Relaxed point defects in Ba2HoInSe5 (Cmc21)

Each is one defect in a periodic cell, named by the atoms that it adds and removes. Nearby atoms may have rearranged, and its site needn't be the most stable one. Unless it was free, the lattice is the bulk crystal's, which may come from another functional.

In in place of one Se atom (Ba12Ho6In7Se29, charge -3), loosely relaxed in r2SCAN+rVV10:
54
Lattice="-6.3834 -9.3845 0 6.3834 -9.3845 0 0 0 13.3181" pbc="T T T"
Se -0.045 -13.4 0.354
Se -2.13 -3.953 0.353
Se 2.099 -3.955 0.377
Se 1.929 -10.471 1.462
Se -2.169 -10.348 1.671
Se -0.034 -0.967 1.758
Ho -2.149 -13.342 2.178
Ho 2.146 -13.289 2.198
Ho -0.066 -3.902 2.253
Se -4.249 -6.676 2.373
Se 0.003 -6.666 2.429
Se 4.263 -6.683 2.405
In -0.006 -10.34 3.098
In -4.299 -10.326 3.191
In 4.045 -9.884 3.314
Se -0.025 -12.863 4.145
Se -2.152 -3.46 4.157
Se 2.147 -3.52 4.165
Ba 0.053 -16.112 4.864
Ba -2.117 -6.817 4.932
Ba 2.232 -6.962 4.985
Se 0.034 -9.288 5.399
Se -4.255 -9.269 5.497
Se 4.675 -9.192 6.047
Ba -2.086 -11.508 6.613
Ba 0.078 -2.372 6.617
Ba 2.251 -11.42 6.65
Se -2.158 -14.719 7.004
Se 2.16 -14.642 6.972
Se 0.017 -5.55 7.058
In -0.119 -17.521 7.962
Se -2.162 -8.37 8.314
Se 2.06 -8.425 8.464
Ho 0.021 -14.659 8.912
Ho 2.191 -5.566 8.915
Ho -2.226 -5.464 8.911
Se 0.008 -11.904 9.044
Se -4.179 -12.176 9.098
Se 4.3 -12.091 9.129
In -4.472 -9.336 9.411
In -0.107 -8.47 9.841
In 4.396 -8.795 9.865
Se -2.124 -15.225 10.837
Se 2.07 -15.187 10.791
Se -0.028 -5.875 10.827
Ba -2.131 -11.921 11.635
Ba 2.09 -11.907 11.609
Ba -0.014 -2.468 11.667
Se -4.22 -9.471 12.019
Se -0.059 -9.474 12.154
Se 4.161 -9.522 12.344
Ba 0.006 -16.63 13.185
Ba -2.17 -7.183 13.222
Ba 2.094 -7.209 13.274

In in place of one Se atom (Ba12Ho6In7Se29, charge +2, atomic moments summing to 0.6 μB), loosely relaxed in r2SCAN+rVV10:
54
Lattice="-6.3834 -9.3845 0 6.3834 -9.3845 0 0 0 13.3181" pbc="T T T"
Se -0.001 -13.282 0.367
Se -2.14 -3.92 0.353
Se 2.096 -3.918 0.371
Se -2.185 -10.273 1.816
Se 2.171 -10.312 1.75
Se -0.058 -0.923 1.765
Ho -2.151 -13.301 2.188
Ho 2.123 -13.325 2.181
Ho -0.024 -3.976 2.194
Se -4.262 -6.692 2.378
Se -0.025 -6.695 2.417
Se 4.182 -6.651 2.352
In 0.017 -10.296 3.222
In -4.353 -10.321 3.286
In 4.246 -10.325 3.328
Se 0.001 -12.863 4.151
Se -2.176 -3.528 4.189
Se 2.111 -3.478 4.181
Ba -0.094 -16.156 4.666
Ba -2.159 -6.906 4.876
Ba 2.115 -6.89 4.907
Se -0.003 -9.273 5.527
Se 4.336 -9.252 5.637
Se -4.395 -9.252 5.675
Ba -2.121 -11.552 6.585
Ba 2.114 -11.561 6.627
Ba -0.063 -2.402 6.568
Se -2.103 -14.823 7.033
Se -0.056 -5.552 7.029
Se 1.883 -15.132 7.083
In 0.586 -17.51 7.918
Se 2.187 -8.363 8.317
Se -1.94 -8.49 8.378
Ho 2.084 -5.411 8.83
Ho -2.183 -5.54 8.939
Ho -0.125 -14.511 9.001
Se 4.228 -12.193 9.017
Se -4.253 -11.962 9.074
Se -0.009 -11.874 9.089
In 4.401 -8.256 9.703
In -3.98 -9.134 9.845
In 0.144 -8.466 9.939
Se 2.001 -15.418 10.72
Se -2.206 -15.173 10.818
Se -0.007 -5.88 10.804
Ba 2.167 -11.887 11.573
Ba -0.036 -2.549 11.593
Ba -2.106 -11.894 11.695
Se 4.322 -9.415 11.965
Se 0.02 -9.494 12.231
Se -4.262 -9.555 12.291
Ba -0.005 -16.547 13.254
Ba -2.143 -7.178 13.27
Ba 2.118 -7.189 13.287

In in place of one Se atom (Ba12Ho6In7Se29, charge -2, atomic moments summing to 0.6 μB), relaxed in r2SCAN+rVV10:
54
Lattice="-6.3834 -9.3845 0 6.3834 -9.3845 0 0 0 13.3181" pbc="T T T"
Se -0.012 -13.343 0.366
Se -2.129 -3.937 0.353
Se 2.105 -3.937 0.376
Se 2.05 -10.368 1.625
Se -2.128 -10.349 1.686
Se 0.006 -0.952 1.729
Ho -2.141 -13.348 2.184
Ho 2.145 -13.307 2.191
Ho -0.032 -3.945 2.225
Se -4.242 -6.673 2.378
Se -0.018 -6.682 2.432
Se 4.242 -6.709 2.404
In -4.258 -10.307 3.212
In -0.004 -10.318 3.163
In 4.209 -10.118 3.247
Se -0.012 -12.857 4.153
Se 2.14 -3.514 4.157
Se -2.144 -3.45 4.155
Ba 0.027 -16.098 4.833
Ba -2.145 -6.856 4.951
Ba 2.169 -6.907 4.972
Se -4.326 -9.269 5.529
Se 0.017 -9.277 5.462
Se 4.513 -9.227 5.724
Ba -2.117 -11.509 6.631
Ba 0.035 -2.375 6.611
Ba 2.196 -11.462 6.687
Se -2.175 -14.734 7.005
Se 2.138 -14.693 6.975
Se -0.01 -5.537 7.052
In -0.083 -17.627 7.832
Se -2.141 -8.402 8.37
Se 2.085 -8.416 8.472
Ho -0.004 -14.693 8.895
Ho -2.237 -5.486 8.915
Ho 2.155 -5.54 8.907
Se -4.207 -12.14 9.093
Se 4.292 -12.107 9.097
Se -0.008 -11.958 9.057
In -4.47 -9.259 9.51
In 4.434 -8.616 9.872
In -0.066 -8.453 9.875
Se -2.138 -15.213 10.84
Se 2.047 -15.211 10.789
Se -0.032 -5.868 10.835
Ba -2.129 -11.902 11.627
Ba 2.121 -11.893 11.577
Ba -0.024 -2.458 11.632
Se -4.22 -9.487 12.113
Se -0.028 -9.483 12.184
Se 4.18 -9.492 12.308
Ba 0.012 -16.6 13.189
Ba -2.165 -7.185 13.217
Ba 2.1 -7.194 13.272

In in place of one Ba atom (Ba11Ho6In7Se30, charge +1), loosely relaxed in r2SCAN+rVV10:
54
Lattice="-6.3834 -9.3845 0 6.3834 -9.3845 0 0 0 13.3181" pbc="T T T"
Se 0.001 -13.281 0.362
Se -2.138 -3.902 0.454
Se 2.141 -3.898 0.454
Se -2.079 -10.322 1.726
Se 2.088 -10.319 1.725
Se 0.002 -0.731 1.834
Ho -2.047 -13.296 2.24
Ho 2.051 -13.29 2.238
Ho 0.003 -4.024 2.248
Se -4.377 -6.69 2.439
Se 4.367 -6.694 2.434
Se -0.011 -6.701 2.456
In -4.159 -10.481 3.235
In 4.161 -10.479 3.239
In 0.004 -10.362 3.32
In -0.001 -17.285 3.737
Se 0.003 -12.877 4.21
Se -2.14 -3.512 4.223
Se 2.148 -3.512 4.225
Ba -2.189 -6.857 4.972
Ba 2.185 -6.854 4.963
Se -4.5 -9.107 5.362
Se 4.5 -9.103 5.365
Se 0.002 -9.235 5.568
Ba -2.132 -11.554 6.72
Ba 2.135 -11.554 6.723
Ba 0.001 -2.192 6.724
Se -2.151 -14.806 6.995
Se 2.148 -14.804 6.997
Se 0 -5.448 7.011
Se 0 -17.813 8.407
Se -2.147 -8.419 8.383
Se 2.142 -8.42 8.386
Ho -0.003 -14.824 8.726
Ho -2.154 -5.401 8.84
Ho 2.151 -5.4 8.838
Se 0.004 -12.074 9.078
Se -4.264 -12.045 9.104
Se 4.275 -12.045 9.108
In -4.261 -8.425 9.917
In -0.003 -8.415 9.882
In 4.26 -8.429 9.914
Se -2.132 -15.246 10.81
Se 2.125 -15.243 10.813
Se -0.001 -5.875 10.829
Ba -2.127 -11.883 11.568
Ba 2.13 -11.884 11.57
Ba 0.005 -2.505 11.601
Se -4.258 -9.478 12.219
Se -0.001 -9.473 12.182
Se 4.251 -9.479 12.217
Ba -0.005 -16.499 13.109
Ba -2.129 -7.181 13.292
Ba 2.124 -7.174 13.294

In in place of one Ho atom (Ba12Ho5In7Se30, charge -2), relaxed in r2SCAN+rVV10:
54
Lattice="-6.3834 -9.3845 0 6.3834 -9.3845 0 0 0 13.3181" pbc="T T T"
Se 0.002 -13.307 0.345
Se -2.124 -3.921 0.352
Se 2.127 -3.919 0.352
Se -2.131 -10.339 1.719
Se 2.141 -10.341 1.717
Se 0.005 -0.954 1.675
Ho -2.127 -13.364 2.185
Ho 2.134 -13.365 2.188
Ho 0.003 -3.971 2.179
Se -4.293 -6.695 2.424
Se -0.003 -6.687 2.406
Se 4.284 -6.694 2.421
In -4.278 -10.35 3.213
In 0.004 -10.347 3.22
In 4.284 -10.348 3.212
Se 0.002 -12.889 4.14
Se -2.116 -3.504 4.127
Se 2.122 -3.506 4.127
Ba -2.128 -6.905 4.91
Ba 2.127 -6.896 4.91
Ba 0 -16.187 5.094
Se -4.279 -9.298 5.499
Se 0.005 -9.305 5.51
Se 4.285 -9.294 5.497
Ba -2.159 -11.58 6.665
Ba 2.167 -11.571 6.667
Ba 0.004 -2.224 6.686
Se 2.287 -14.786 6.946
Se -2.278 -14.796 6.955
Se 0.003 -5.471 6.952
Se 0 -17.973 8.382
Se -2.194 -8.425 8.356
Se 2.193 -8.424 8.357
In 0.011 -14.606 8.87
Ho -2.073 -5.49 8.861
Ho 2.076 -5.491 8.864
Se -4.253 -12.121 9.078
Se 4.264 -12.121 9.078
Se 0.002 -11.595 9.074
In 0.001 -8.85 9.768
In -4.299 -8.285 9.888
In 4.302 -8.28 9.889
Se 0.002 -6.012 10.787
Se -2.326 -15.246 10.925
Se 2.334 -15.25 10.922
Ba -2.133 -11.892 11.547
Ba 2.142 -11.894 11.547
Ba 0.003 -2.536 11.52
Se -4.266 -9.489 12.139
Se 4.264 -9.489 12.137
Se 0.001 -9.503 12.253
Ba -0.001 -16.558 13.251
Ba -2.114 -7.207 13.272
Ba 2.112 -7.209 13.268
